Relaxed structures from a DFT study of the reaction O-H* + O-W(NtBu)2(NMe2)* → (O)2W(NtBu)2* + HNMe2 (later ligand exchange; following O-H* + W(NtBu)2(NMe2)2 → O-W(NtBu)2(NMe2)* + HNMe2; the grafted W is bonded to one O and one OH of the surface) on amorphous InGaZnO4 with 6.9 OH per nm²

They can include metastable forms and reference structures, such as a clean host or a free molecule. Learned potentials proposed many of the starting structures, and made any amorphous part.

A slab (C10Ga12H37In12N3O55WZn12), relaxed in r2SCAN+rVV10 with the first 49 atoms held:
142
Lattice="10.829 0 0 0.3179 10.7511 0 0 0 30" pbc="T T F"
H 6.159 1.301 6.038
H 9.985 6.903 6
O 6.706 1.677 6.732
H 1.831 8.44 6.737
O 10.09 6.826 6.95
O 8.868 9.608 7.05
H 6.772 5.285 7.134
O 2.513 8.651 7.381
H 3.297 10.146 7.561
Zn 3.717 7.121 7.902
Zn 6.086 3.032 8.03
O 6.423 4.947 7.963
O 2.601 5.678 8.016
In 7.698 0.346 8.124
Zn 0.766 6.134 8.088
Ga 9.493 8.29 8.071
O 3.888 10.652 8.162
O 5.386 7.717 8.442
O 4.489 2.702 9.114
O 0.259 7.92 9.051
O 1.716 3.176 9.243
Zn 1.709 9.127 9.236
Ga 4.83 9.322 9.173
O 7.258 2.042 9.269
In 2.622 1.39 9.402
H 9.552 5.044 9.396
O 10.501 5.272 9.447
O 6.345 10.305 9.376
O 8.415 7.617 9.45
In 3.377 4.463 9.578
In 6.727 6.307 9.645
O 9.246 10.389 9.787
O 0.994 0.127 9.881
O 3.435 8.629 10.243
In 5.629 1.426 10.6
O 8.09 4.944 10.619
O 4.987 5.459 10.582
Ga 10.218 0.599 10.681
O 9.913 2.411 10.734
Zn 8.079 2.971 10.749
In 10.23 7.105 10.838
In 7.68 9.351 10.783
In 0.573 3.853 10.89
O 3.678 0.929 11.12
O 2.184 5.177 11.183
Zn 4.381 7.154 11.381
O 6.287 7.765 11.385
O 6.467 2.804 11.964
Zn 2.419 8.977 11.968
O 0.569 8.507 11.876
O 6.583 0.074 11.969
O 1.54 2.37 12.124
O 10.391 5.53 12.209
Zn 5.653 4.567 12.309
Ga 8.674 4.958 12.438
O 8.78 8.316 12.428
O 9.958 0.349 12.519
Ga 2.899 1.188 12.863
O 3.308 7.307 12.908
Ga 7.146 7.519 13.049
Ga 10.289 9.343 13.084
O 7.178 5.699 13.214
O 8.899 3.314 13.264
In 2.299 5.412 13.291
O 3.081 10.094 13.322
In 10.748 2.185 13.451
In 6.575 1.28 13.585
O 4.256 4.588 13.699
O 4.473 1.637 13.838
Zn 4.136 8.607 14.133
O 6.045 8.412 14.209
O 1.633 1.317 14.44
O 0.909 4.05 14.548
Ga 4.721 3.194 14.781
O 10.865 9.622 14.808
O 1.36 6.533 14.857
O 7.523 0.021 14.97
O 6.596 2.915 15.044
Ga 8.399 3.37 15.08
Zn 1.939 10.274 15.183
H 1.883 7.251 15.273
O 9.761 2.109 15.472
O 8.508 7.908 15.468
Ga 7.172 9.16 15.482
H 6.107 6.631 15.606
Zn 9.285 0.295 15.738
O 2.953 8.654 15.719
O 9.056 4.898 15.795
Ga 0.175 5.331 15.804
In 1.435 2.51 16.097
Zn 10.346 8.39 16.199
O 3.59 2.984 16.258
O 6.447 6.407 16.482
H 3.394 8.67 16.576
Ga 8.406 6.435 16.699
H 3.23 5.802 16.839
O 1.402 0.613 17.012
H 3.778 3.563 17.003
O 10.376 6.683 16.959
O 6.235 9.16 17.043
O 0.94 4.2 17.232
H 4.866 5.195 17.197
O 10.005 10.02 17.348
H 0.613 0.33 17.498
C 3.977 5.649 17.63
H 0.376 4.144 18.01
H 9.324 9.898 18.016
N 4.328 6.905 18.262
W 6.116 7.755 18.26
H 3.52 4.976 18.374
H 2.279 7.369 18.385
N 7.747 6.78 18.548
H 10.059 5.406 18.732
H 5.176 0.464 18.981
C 3.178 7.392 19.016
H 10.215 7.782 19.156
H 8.686 4.409 19.302
H 3.335 8.412 19.355
C 9.357 5.237 19.549
H 3.942 10.565 19.507
N 5.903 8.722 19.698
C 8.558 6.53 19.759
C 4.6 0.157 19.855
H 2.977 6.753 19.888
C 9.531 7.686 20.001
H 8.977 8.619 20.122
H 7.614 10.679 20.282
H 4.448 1.022 20.505
H 9.915 4.979 20.452
C 5.659 9.799 20.616
H 6.937 5.532 20.794
H 10.119 7.518 20.908
C 7.659 6.332 20.981
C 7.003 10.34 21.12
H 7.107 7.239 21.216
H 3.862 8.925 21.475
H 7.552 9.573 21.667
H 6.515 0.436 21.788
H 8.264 6.055 21.848
C 4.829 9.304 21.806
H 5.351 8.502 22.331
H 4.656 10.123 22.506

A slab (C10Ga12H37In12N3O55WZn12), relaxed in r2SCAN+rVV10 with the first 49 atoms held:
142
Lattice="10.829 0 0 0.3179 10.7511 0 0 0 30" pbc="T T F"
H 6.159 1.301 6.038
H 9.985 6.903 6
O 6.706 1.677 6.732
H 1.831 8.44 6.737
O 10.09 6.826 6.95
O 8.868 9.608 7.05
H 6.772 5.285 7.134
O 2.513 8.651 7.381
H 3.297 10.146 7.561
Zn 3.717 7.121 7.902
Zn 6.086 3.032 8.03
O 6.423 4.947 7.963
O 2.601 5.678 8.016
In 7.698 0.346 8.124
Zn 0.766 6.134 8.088
Ga 9.493 8.29 8.071
O 3.888 10.652 8.162
O 5.386 7.717 8.442
O 4.489 2.702 9.114
O 0.259 7.92 9.051
O 1.716 3.176 9.243
Zn 1.709 9.127 9.236
Ga 4.83 9.322 9.173
O 7.258 2.042 9.269
In 2.622 1.39 9.402
H 9.552 5.044 9.396
O 10.501 5.272 9.447
O 6.345 10.305 9.376
O 8.415 7.617 9.45
In 3.377 4.463 9.578
In 6.727 6.307 9.645
O 9.246 10.389 9.787
O 0.994 0.127 9.881
O 3.435 8.629 10.243
In 5.629 1.426 10.6
O 8.09 4.944 10.619
O 4.987 5.459 10.582
Ga 10.218 0.599 10.681
O 9.913 2.411 10.734
Zn 8.079 2.971 10.749
In 10.23 7.105 10.838
In 7.68 9.351 10.783
In 0.573 3.853 10.89
O 3.678 0.929 11.12
O 2.184 5.177 11.183
Zn 4.381 7.154 11.381
O 6.287 7.765 11.385
O 6.467 2.804 11.964
Zn 2.419 8.977 11.968
O 0.568 8.506 11.878
O 6.581 0.074 11.969
O 1.539 2.369 12.123
O 10.392 5.531 12.209
Zn 5.655 4.568 12.306
Ga 8.675 4.958 12.438
O 8.779 8.317 12.428
O 9.958 0.348 12.519
Ga 2.899 1.189 12.864
O 3.307 7.309 12.907
Ga 7.146 7.518 13.05
Ga 10.288 9.343 13.085
O 7.179 5.698 13.213
O 8.898 3.312 13.261
In 2.302 5.412 13.29
O 3.079 10.095 13.323
In 10.747 2.184 13.449
In 6.571 1.28 13.585
O 4.259 4.59 13.694
O 4.469 1.639 13.845
Zn 4.134 8.608 14.134
O 6.042 8.411 14.208
O 1.632 1.318 14.44
O 0.905 4.052 14.543
Ga 4.722 3.2 14.781
O 10.861 9.622 14.811
O 1.381 6.525 14.872
O 7.52 0.021 14.971
O 6.596 2.915 15.043
Ga 8.398 3.368 15.076
Zn 1.935 10.274 15.181
H 1.896 7.248 15.288
O 9.761 2.109 15.47
O 8.504 7.901 15.46
Ga 7.173 9.157 15.477
H 6.098 6.652 15.621
Zn 9.283 0.297 15.74
O 2.957 8.661 15.726
O 9.058 4.895 15.79
Ga 0.178 5.334 15.802
In 1.434 2.514 16.094
Zn 10.336 8.394 16.204
O 3.584 3.018 16.257
O 6.44 6.41 16.492
H 3.398 8.696 16.583
Ga 8.404 6.426 16.692
O 1.402 0.617 17.01
H 3.741 3.647 16.968
H 3.22 5.813 16.999
O 10.373 6.686 16.953
O 6.239 9.15 17.04
O 0.938 4.202 17.231
H 4.872 5.209 17.3
O 9.985 10.021 17.352
H 0.619 0.339 17.509
C 3.997 5.663 17.762
H 0.366 4.148 18.003
H 9.286 9.913 18.005
W 6.152 7.766 18.283
N 4.368 6.927 18.369
H 3.574 4.993 18.528
N 7.762 6.748 18.544
H 2.334 7.438 18.521
H 6.42 0.413 18.844
H 10.196 5.527 18.781
C 3.241 7.44 19.14
H 8.851 4.412 19.178
H 10.127 7.881 19.286
H 3.973 0.008 19.508
C 9.448 5.259 19.527
H 3.429 8.454 19.477
N 6.058 8.789 19.7
C 8.552 6.481 19.764
C 6.694 0.235 19.886
H 8.038 10.612 19.922
H 3.039 6.804 20.014
C 9.434 7.683 20.106
H 8.813 8.565 20.269
H 6.658 1.181 20.431
H 9.95 4.972 20.454
C 6.048 9.971 20.52
C 4.633 10.565 20.526
H 6.992 5.288 20.672
C 7.611 6.152 20.928
H 10.014 7.499 21.015
H 3.931 9.887 21.014
H 4.315 0.755 21.079
H 6.954 6.989 21.155
H 8.189 5.908 21.823
H 7.486 9.237 21.978
C 6.475 9.644 21.953
H 5.798 8.91 22.395
H 6.452 10.548 22.565

A slab (C10Ga12H37In12N3O55WZn12), relaxed in r2SCAN+rVV10 with the first 49 atoms held:
142
Lattice="10.829 0 0 0.3179 10.7511 0 0 0 30" pbc="T T F"
H 6.159 1.301 6.038
H 9.985 6.903 6
O 6.706 1.677 6.732
H 1.831 8.44 6.737
O 10.09 6.826 6.95
O 8.868 9.608 7.05
H 6.772 5.285 7.134
O 2.513 8.651 7.381
H 3.297 10.146 7.561
Zn 3.717 7.121 7.902
Zn 6.086 3.032 8.03
O 6.423 4.947 7.963
O 2.601 5.678 8.016
In 7.698 0.346 8.124
Zn 0.766 6.134 8.088
Ga 9.493 8.29 8.071
O 3.888 10.652 8.162
O 5.386 7.717 8.442
O 4.489 2.702 9.114
O 0.259 7.92 9.051
O 1.716 3.176 9.243
Zn 1.709 9.127 9.236
Ga 4.83 9.322 9.173
O 7.258 2.042 9.269
In 2.622 1.39 9.402
H 9.552 5.044 9.396
O 10.501 5.272 9.447
O 6.345 10.305 9.376
O 8.415 7.617 9.45
In 3.377 4.463 9.578
In 6.727 6.307 9.645
O 9.246 10.389 9.787
O 0.994 0.127 9.881
O 3.435 8.629 10.243
In 5.629 1.426 10.6
O 8.09 4.944 10.619
O 4.987 5.459 10.582
Ga 10.218 0.599 10.681
O 9.913 2.411 10.734
Zn 8.079 2.971 10.749
In 10.23 7.105 10.838
In 7.68 9.351 10.783
In 0.573 3.853 10.89
O 3.678 0.929 11.12
O 2.184 5.177 11.183
Zn 4.381 7.154 11.381
O 6.287 7.765 11.385
O 6.467 2.804 11.964
Zn 2.419 8.977 11.968
O 0.569 8.507 11.876
O 6.583 0.074 11.969
O 1.539 2.37 12.124
O 10.391 5.531 12.21
Zn 5.653 4.566 12.308
Ga 8.674 4.959 12.438
O 8.78 8.316 12.428
O 9.958 0.349 12.519
Ga 2.899 1.188 12.863
O 3.308 7.307 12.908
Ga 7.146 7.519 13.048
Ga 10.289 9.343 13.083
O 7.178 5.699 13.214
O 8.9 3.315 13.264
In 2.299 5.413 13.291
O 3.081 10.095 13.322
In 10.748 2.185 13.452
In 6.574 1.28 13.585
O 4.256 4.589 13.699
O 4.473 1.638 13.839
Zn 4.136 8.608 14.133
O 6.045 8.411 14.208
O 1.633 1.318 14.439
O 0.91 4.052 14.549
Ga 4.721 3.195 14.781
O 10.865 9.623 14.808
O 1.358 6.536 14.857
O 7.523 0.021 14.97
O 6.596 2.916 15.044
Ga 8.399 3.371 15.08
Zn 1.94 10.275 15.183
H 1.882 7.251 15.275
O 9.761 2.109 15.472
O 8.509 7.91 15.471
Ga 7.172 9.159 15.481
H 6.107 6.625 15.61
Zn 9.286 0.294 15.735
O 2.956 8.656 15.722
O 9.057 4.899 15.797
Ga 0.175 5.332 15.804
In 1.437 2.511 16.097
Zn 10.348 8.39 16.2
O 3.591 2.985 16.258
O 6.449 6.407 16.487
H 3.399 8.682 16.578
Ga 8.407 6.437 16.702
H 3.223 5.82 16.841
O 1.404 0.614 17.012
H 3.781 3.56 17.005
O 10.376 6.684 16.961
O 6.227 9.159 17.037
O 0.94 4.2 17.232
H 4.859 5.205 17.185
O 10.01 10.023 17.347
H 0.612 0.331 17.494
C 3.973 5.656 17.627
H 0.377 4.143 18.011
H 9.333 9.905 18.019
N 4.331 6.903 18.273
W 6.116 7.759 18.26
H 3.517 4.977 18.366
H 2.289 7.402 18.392
N 7.751 6.791 18.551
H 10.054 5.406 18.738
H 5.118 0.454 18.927
C 3.182 7.387 19.032
H 10.225 7.786 19.146
H 8.68 4.421 19.323
H 3.357 8.391 19.407
H 3.906 10.548 19.509
C 9.355 5.248 19.559
N 5.901 8.736 19.691
C 4.568 0.16 19.823
C 8.563 6.546 19.761
H 2.96 6.723 19.88
C 9.542 7.7 19.993
H 8.992 8.635 20.108
H 7.595 10.727 20.184
H 4.422 1.039 20.456
H 9.917 4.996 20.462
C 5.663 9.831 20.59
H 6.939 5.566 20.81
H 10.13 7.536 20.9
C 7.667 6.362 20.988
C 7.011 10.403 21.047
H 7.121 7.275 21.218
H 3.903 8.945 21.514
H 7.584 9.658 21.6
H 6.527 0.514 21.696
C 4.869 9.352 21.811
H 8.274 6.089 21.854
H 5.419 8.577 22.348
H 4.695 10.188 22.493

A slab (C10Ga12H37In12N3O55WZn12), relaxed in r2SCAN+rVV10 with the first 49 atoms held:
142
Lattice="10.829 0 0 0.3179 10.7511 0 0 0 30" pbc="T T F"
H 6.159 1.301 6.038
H 9.985 6.903 6
O 6.706 1.677 6.732
H 1.832 8.44 6.737
O 10.09 6.826 6.95
O 8.868 9.608 7.05
H 6.772 5.285 7.134
O 2.513 8.651 7.381
H 3.297 10.146 7.561
Zn 3.717 7.121 7.902
Zn 6.086 3.032 8.03
O 6.423 4.947 7.963
O 2.601 5.678 8.016
In 7.698 0.346 8.124
Zn 0.766 6.134 8.088
Ga 9.493 8.29 8.071
O 3.888 10.652 8.162
O 5.386 7.717 8.442
O 4.489 2.702 9.114
O 0.259 7.92 9.051
O 1.716 3.176 9.243
Zn 1.709 9.127 9.236
Ga 4.83 9.322 9.173
O 7.258 2.042 9.269
In 2.622 1.39 9.402
H 9.552 5.044 9.396
O 10.501 5.272 9.447
O 8.415 7.617 9.45
O 6.345 10.305 9.376
In 3.377 4.463 9.578
In 6.727 6.307 9.645
O 9.246 10.39 9.787
O 0.994 0.127 9.881
O 3.435 8.628 10.243
In 5.629 1.426 10.6
O 8.09 4.944 10.619
O 4.987 5.459 10.582
Ga 10.218 0.599 10.681
O 9.913 2.411 10.734
Zn 8.079 2.971 10.749
In 10.23 7.105 10.838
In 7.68 9.351 10.783
In 0.573 3.853 10.89
O 3.678 0.929 11.12
O 2.184 5.177 11.183
Zn 4.381 7.154 11.381
O 6.286 7.765 11.385
O 6.467 2.804 11.964
Zn 2.419 8.978 11.968
O 0.568 8.507 11.877
O 6.581 0.073 11.972
O 1.537 2.367 12.122
O 10.394 5.534 12.209
Zn 5.661 4.568 12.302
Ga 8.677 4.962 12.436
O 8.777 8.316 12.432
O 9.957 0.348 12.52
Ga 2.896 1.191 12.864
O 3.306 7.313 12.907
Ga 7.142 7.517 13.051
Ga 10.287 9.343 13.084
O 7.181 5.698 13.214
O 8.902 3.316 13.254
In 2.303 5.416 13.288
O 3.073 10.099 13.322
In 10.747 2.186 13.453
In 6.56 1.272 13.592
O 4.263 4.602 13.688
O 4.462 1.645 13.854
Zn 4.125 8.611 14.14
O 6.032 8.404 14.203
O 1.634 1.323 14.441
O 0.907 4.053 14.538
Ga 4.729 3.214 14.776
O 10.846 9.622 14.815
O 1.377 6.53 14.864
O 7.488 0.015 14.999
O 6.597 2.914 15.033
Ga 8.396 3.367 15.068
Zn 1.92 10.278 15.18
H 1.892 7.243 15.293
O 9.748 2.102 15.46
O 8.477 7.894 15.486
Ga 7.143 9.146 15.491
Zn 9.264 0.295 15.742
H 6.1 6.643 15.653
O 2.959 8.681 15.739
O 9.057 4.893 15.783
Ga 0.176 5.334 15.793
In 1.46 2.524 16.092
Zn 10.318 8.394 16.211
O 3.596 3.081 16.26
O 6.413 6.371 16.527
H 3.403 8.77 16.59
Ga 8.404 6.409 16.706
H 3.719 3.779 16.914
H 4.357 5.737 16.867
O 10.376 6.683 16.947
O 1.41 0.627 17.008
O 6.149 9.086 17.019
O 0.939 4.204 17.222
O 9.983 10.025 17.355
H 0.626 0.358 17.509
H 2.775 6.26 17.5
C 3.776 5.904 17.771
H 0.372 4.153 17.999
H 9.301 9.923 18.026
H 3.631 4.953 18.313
W 6.177 7.735 18.305
N 7.805 6.741 18.549
N 4.441 6.857 18.641
H 6.65 0.364 18.81
H 10.272 5.569 18.812
H 4.17 0.038 19.152
H 8.943 4.421 19.165
H 10.124 7.927 19.336
C 9.515 5.275 19.539
H 2.643 7.473 19.566
N 6.134 8.792 19.694
C 8.587 6.473 19.775
C 3.619 7.046 19.831
C 6.797 0.231 19.884
C 9.435 7.689 20.149
H 8.121 10.597 20.063
C 4.664 10.625 20.217
H 3.429 6.079 20.318
H 8.789 8.549 20.335
H 6.713 1.203 20.374
C 6.057 10.018 20.441
H 10.003 4.985 20.472
H 4.117 7.7 20.54
H 7.026 5.248 20.64
H 3.884 9.965 20.599
H 4.271 0.832 20.737
C 7.635 6.11 20.921
H 10.018 7.498 21.054
H 6.97 6.94 21.159
H 8.206 5.854 21.817
C 6.295 9.756 21.93
H 7.284 9.325 22.094
H 5.549 9.062 22.322
H 6.227 10.689 22.494

A slab (C10Ga12H37In12N3O55WZn12), relaxed in r2SCAN+rVV10 with the first 49 atoms held:
142
Lattice="10.829 0 0 0.3179 10.7511 0 0 0 30" pbc="T T F"
H 6.159 1.301 6.038
H 9.985 6.903 6
O 6.706 1.677 6.732
H 1.832 8.44 6.737
O 10.09 6.826 6.95
O 8.868 9.608 7.05
H 6.772 5.285 7.134
O 2.513 8.651 7.381
H 3.297 10.146 7.561
Zn 3.717 7.121 7.902
Zn 6.086 3.032 8.03
O 6.423 4.947 7.963
O 2.601 5.678 8.016
In 7.698 0.346 8.124
Zn 0.766 6.134 8.088
Ga 9.493 8.29 8.071
O 3.888 10.652 8.162
O 5.386 7.717 8.442
O 4.489 2.702 9.114
O 0.259 7.92 9.051
O 1.716 3.176 9.243
Zn 1.709 9.127 9.236
Ga 4.83 9.322 9.173
O 7.258 2.042 9.269
In 2.622 1.39 9.402
H 9.552 5.044 9.396
O 10.501 5.272 9.447
O 8.415 7.617 9.45
O 6.345 10.305 9.376
In 3.377 4.463 9.578
In 6.727 6.307 9.645
O 9.246 10.39 9.787
O 0.994 0.127 9.881
O 3.435 8.628 10.243
In 5.629 1.426 10.6
O 8.09 4.944 10.619
O 4.987 5.459 10.582
Ga 10.218 0.599 10.681
O 9.913 2.411 10.734
Zn 8.079 2.971 10.749
In 10.23 7.105 10.838
In 7.68 9.351 10.783
In 0.573 3.853 10.89
O 3.678 0.929 11.12
O 2.184 5.177 11.183
Zn 4.381 7.154 11.381
O 6.286 7.765 11.385
O 6.467 2.804 11.964
Zn 2.419 8.978 11.968
O 0.568 8.507 11.877
O 6.581 0.073 11.972
O 1.537 2.367 12.123
O 10.394 5.534 12.209
Zn 5.661 4.568 12.301
Ga 8.677 4.961 12.436
O 8.777 8.316 12.432
O 9.958 0.349 12.52
Ga 2.896 1.191 12.864
O 3.306 7.313 12.906
Ga 7.142 7.516 13.05
Ga 10.287 9.343 13.083
O 7.181 5.697 13.214
O 8.901 3.316 13.257
In 2.304 5.415 13.288
O 3.074 10.098 13.322
In 10.747 2.186 13.454
In 6.561 1.272 13.592
O 4.263 4.6 13.688
O 4.462 1.645 13.855
Zn 4.125 8.61 14.14
O 6.032 8.403 14.201
O 1.634 1.322 14.442
O 0.906 4.052 14.539
Ga 4.729 3.213 14.777
O 10.847 9.622 14.814
O 1.382 6.526 14.868
O 7.488 0.014 14.998
O 6.597 2.913 15.036
Ga 8.396 3.368 15.07
Zn 1.921 10.277 15.179
H 1.897 7.24 15.297
O 9.748 2.102 15.462
O 8.478 7.895 15.488
Ga 7.142 9.145 15.488
Zn 9.264 0.295 15.741
H 6.102 6.64 15.662
O 2.959 8.679 15.739
O 9.057 4.893 15.788
Ga 0.177 5.333 15.795
In 1.46 2.523 16.093
Zn 10.32 8.395 16.212
O 3.596 3.081 16.261
O 6.417 6.371 16.536
H 3.406 8.769 16.588
Ga 8.407 6.412 16.71
H 3.716 3.779 16.915
H 4.396 5.696 16.922
O 10.379 6.683 16.947
O 1.41 0.627 17.008
O 6.141 9.084 17.01
O 0.941 4.205 17.224
O 9.984 10.026 17.354
H 0.625 0.358 17.507
H 2.802 6.2 17.541
C 3.81 5.871 17.821
H 0.373 4.153 18
H 9.302 9.923 18.023
W 6.183 7.746 18.309
H 3.688 4.928 18.385
N 7.812 6.756 18.554
H 6.666 0.375 18.734
N 4.456 6.86 18.666
H 10.27 5.571 18.814
H 4.189 0.055 19.093
H 8.936 4.435 19.191
H 10.14 7.939 19.319
C 9.517 5.29 19.55
H 2.655 7.506 19.564
N 6.147 8.824 19.683
C 6.824 0.261 19.809
C 8.598 6.497 19.779
C 3.627 7.077 19.845
H 8.146 10.622 19.986
C 9.454 7.712 20.138
C 4.69 10.68 20.162
H 6.754 1.244 20.28
H 3.426 6.121 20.349
H 8.813 8.576 20.32
C 6.08 10.07 20.398
H 10.011 5.007 20.483
H 4.124 7.741 20.545
H 4.309 0.906 20.646
H 3.909 10.04 20.574
H 7.029 5.294 20.666
C 7.65 6.153 20.935
H 10.041 7.525 21.042
H 6.996 6.992 21.171
H 8.225 5.897 21.829
C 6.325 9.846 21.891
H 7.313 9.414 22.06
H 5.578 9.165 22.304
H 5.946 0.042 22.432

A slab (C8Ga12H30In12N2O55WZn12), relaxed in r2SCAN+rVV10 with the first 49 atoms held:
132
Lattice="10.829 0 0 0.3179 10.7511 0 0 0 30" pbc="T T F"
H 6.159 1.301 6.038
H 9.985 6.903 6
O 6.706 1.677 6.732
H 1.832 8.44 6.737
O 10.09 6.826 6.95
O 8.868 9.608 7.05
H 6.772 5.285 7.134
O 2.513 8.651 7.381
H 3.297 10.146 7.561
Zn 3.717 7.121 7.902
Zn 6.086 3.032 8.03
O 6.423 4.947 7.963
O 2.601 5.678 8.016
In 7.698 0.346 8.124
Zn 0.766 6.134 8.088
Ga 9.493 8.29 8.071
O 3.888 10.652 8.162
O 5.386 7.717 8.442
O 4.489 2.702 9.114
O 0.259 7.92 9.051
O 1.716 3.176 9.243
Zn 1.709 9.127 9.236
Ga 4.83 9.322 9.173
O 7.258 2.042 9.269
In 2.622 1.39 9.402
H 9.552 5.044 9.396
O 10.501 5.272 9.447
O 8.415 7.617 9.45
O 6.345 10.305 9.376
In 3.377 4.463 9.578
In 6.727 6.307 9.645
O 9.246 10.39 9.787
O 0.994 0.127 9.881
O 3.435 8.628 10.243
In 5.629 1.426 10.6
O 8.09 4.944 10.619
O 4.987 5.459 10.582
Ga 10.218 0.599 10.681
O 9.913 2.411 10.734
Zn 8.079 2.971 10.749
In 10.23 7.105 10.838
In 7.68 9.351 10.783
In 0.573 3.853 10.89
O 3.678 0.929 11.12
O 2.184 5.177 11.183
Zn 4.381 7.154 11.381
O 6.286 7.765 11.385
O 6.467 2.804 11.964
Zn 2.419 8.978 11.968
O 0.559 8.511 11.879
O 6.596 0.08 11.984
O 1.525 2.348 12.123
O 10.406 5.55 12.213
Zn 5.684 4.567 12.258
Ga 8.684 4.993 12.428
O 9.963 0.345 12.524
O 8.754 8.321 12.465
Ga 2.889 1.193 12.867
O 3.29 7.322 12.898
Ga 7.097 7.532 13.07
Ga 10.274 9.34 13.08
O 8.928 3.323 13.181
O 7.183 5.711 13.215
In 2.304 5.436 13.275
O 3.031 10.11 13.332
In 10.75 2.175 13.47
In 6.484 1.221 13.635
O 4.236 4.573 13.555
O 4.423 1.665 13.915
O 5.979 8.497 14.144
Zn 4.059 8.582 14.183
O 1.633 1.35 14.471
O 0.976 4.058 14.532
Ga 4.745 3.299 14.737
O 1.284 6.604 14.804
O 10.75 9.622 14.84
O 6.596 2.938 14.996
Ga 8.388 3.362 14.967
Zn 1.841 10.319 15.187
O 7.617 10.745 15.182
H 1.832 7.269 15.274
O 9.656 2.067 15.408
O 9.117 4.924 15.566
O 8.301 7.849 15.614
Ga 6.95 9.102 15.588
Ga 0.21 5.342 15.739
O 2.836 8.713 15.732
Zn 9.14 0.289 15.763
In 1.647 2.605 16.093
Zn 10.251 8.404 16.246
O 3.675 3.364 16.267
O 4.666 6.028 16.318
H 3.717 4.298 16.557
Ga 8.512 6.317 16.641
H 3.256 8.792 16.596
O 1.453 0.727 17.028
O 10.334 6.664 16.973
O 5.852 8.699 17.017
O 0.982 4.285 17.177
O 9.927 10.023 17.371
H 0.67 0.535 17.561
W 5.524 6.938 17.552
H 6.588 3.4 17.788
H 9.043 3.945 17.967
H 0.528 4.321 18.023
N 7.191 6.023 17.951
H 2.058 6.97 17.993
H 9.268 9.931 18.065
C 6.462 3.829 18.786
H 2.354 8.537 18.787
H 5.429 4.172 18.872
C 8.867 4.456 18.919
C 7.435 4.99 19.005
H 9.589 5.272 19.027
N 4.526 6.975 18.993
C 2.165 7.474 18.956
H 2.91 4.836 19.064
H 6.622 3.041 19.526
H 1.218 7.375 19.491
H 9.038 3.734 19.72
C 3.31 6.849 19.76
C 3.017 5.366 20.013
C 7.238 5.608 20.389
H 6.237 6.028 20.481
H 3.825 4.905 20.583
H 2.09 5.255 20.581
H 7.963 6.408 20.552
H 3.714 8.639 20.909
C 3.489 7.587 21.09
H 7.374 4.85 21.163
H 4.311 7.153 21.662
H 2.577 7.52 21.687

A slab (C8Ga12H30In12N2O55WZn12), relaxed in r2SCAN+rVV10 with the first 49 atoms held:
132
Lattice="10.829 0 0 0.3179 10.7511 0 0 0 30" pbc="T T F"
H 6.159 1.301 6.038
H 9.985 6.903 6
O 6.706 1.677 6.732
H 1.832 8.44 6.737
O 10.09 6.826 6.95
O 8.868 9.608 7.05
H 6.772 5.285 7.134
O 2.513 8.651 7.381
H 3.297 10.146 7.561
Zn 3.717 7.121 7.902
Zn 6.086 3.032 8.03
O 6.423 4.947 7.963
O 2.601 5.678 8.016
In 7.698 0.346 8.124
Zn 0.766 6.134 8.088
Ga 9.493 8.29 8.071
O 3.888 10.652 8.162
O 5.386 7.717 8.442
O 4.489 2.702 9.114
O 0.259 7.92 9.051
O 1.716 3.176 9.243
Zn 1.709 9.127 9.236
Ga 4.83 9.322 9.173
O 7.258 2.042 9.269
In 2.622 1.39 9.402
H 9.552 5.044 9.396
O 10.501 5.272 9.447
O 8.415 7.617 9.45
O 6.345 10.305 9.376
In 3.377 4.463 9.578
In 6.727 6.307 9.645
O 9.246 10.39 9.787
O 0.994 0.127 9.881
O 3.435 8.628 10.243
In 5.629 1.426 10.6
O 8.09 4.944 10.619
O 4.987 5.459 10.582
Ga 10.218 0.599 10.681
O 9.913 2.411 10.734
Zn 8.079 2.971 10.749
In 10.23 7.105 10.838
In 7.68 9.351 10.783
In 0.573 3.853 10.89
O 3.678 0.929 11.12
O 2.184 5.177 11.183
Zn 4.381 7.154 11.381
O 6.286 7.765 11.385
O 6.467 2.804 11.964
Zn 2.419 8.978 11.968
O 0.56 8.51 11.879
O 6.594 0.079 11.984
O 1.526 2.345 12.119
O 10.406 5.551 12.214
Zn 5.684 4.569 12.259
Ga 8.684 4.993 12.428
O 9.962 0.344 12.524
O 8.755 8.32 12.464
Ga 2.888 1.191 12.866
O 3.289 7.321 12.899
Ga 7.099 7.53 13.068
Ga 10.276 9.34 13.079
O 8.924 3.322 13.18
O 7.183 5.71 13.215
In 2.304 5.435 13.277
O 3.038 10.107 13.334
In 10.749 2.176 13.465
In 6.486 1.228 13.632
O 4.243 4.586 13.567
O 4.421 1.67 13.916
O 5.98 8.492 14.145
Zn 4.059 8.576 14.186
O 1.63 1.344 14.464
O 0.98 4.057 14.522
Ga 4.745 3.301 14.741
O 1.292 6.597 14.819
O 10.758 9.618 14.838
O 6.595 2.94 15.001
Ga 8.388 3.363 14.967
Zn 1.849 10.311 15.184
O 7.633 10.75 15.166
H 1.844 7.249 15.3
O 9.659 2.071 15.405
O 9.112 4.932 15.557
O 8.311 7.851 15.606
Ga 6.966 9.11 15.574
Ga 0.204 5.332 15.737
O 2.851 8.714 15.749
Zn 9.153 0.291 15.758
In 1.655 2.594 16.084
Zn 10.259 8.399 16.243
O 3.674 3.377 16.27
O 4.61 6.077 16.408
H 3.712 4.31 16.566
Ga 8.515 6.322 16.639
H 3.301 8.827 16.593
O 1.48 0.714 17.021
O 10.339 6.661 16.975
O 5.873 8.735 17.011
O 0.918 4.23 17.162
O 9.941 10.025 17.364
H 0.705 0.522 17.564
W 5.539 6.99 17.587
H 8.905 3.862 17.965
H 0.478 4.26 18.015
N 7.195 6.044 17.952
H 6.392 3.479 18.051
H 2.143 6.542 18.149
H 9.294 9.95 18.069
C 8.836 4.43 18.898
H 9.617 5.197 18.909
H 2.608 8.906 18.943
C 6.391 3.982 19.021
C 7.459 5.078 19.062
H 2.741 5.164 19.078
N 4.598 7.103 19.063
H 5.398 4.412 19.178
C 2.36 6.184 19.157
H 9.019 3.739 19.723
H 1.422 6.17 19.718
H 6.568 3.238 19.802
C 3.385 7.086 19.843
C 2.85 8.519 19.935
C 7.432 5.816 20.4
H 8.227 6.565 20.432
H 3.595 9.176 20.385
H 6.477 6.32 20.536
H 1.941 8.546 20.542
H 7.58 5.116 21.225
H 4.1 5.539 21.187
C 3.708 6.556 21.243
H 4.452 7.188 21.73
H 2.805 6.546 21.857
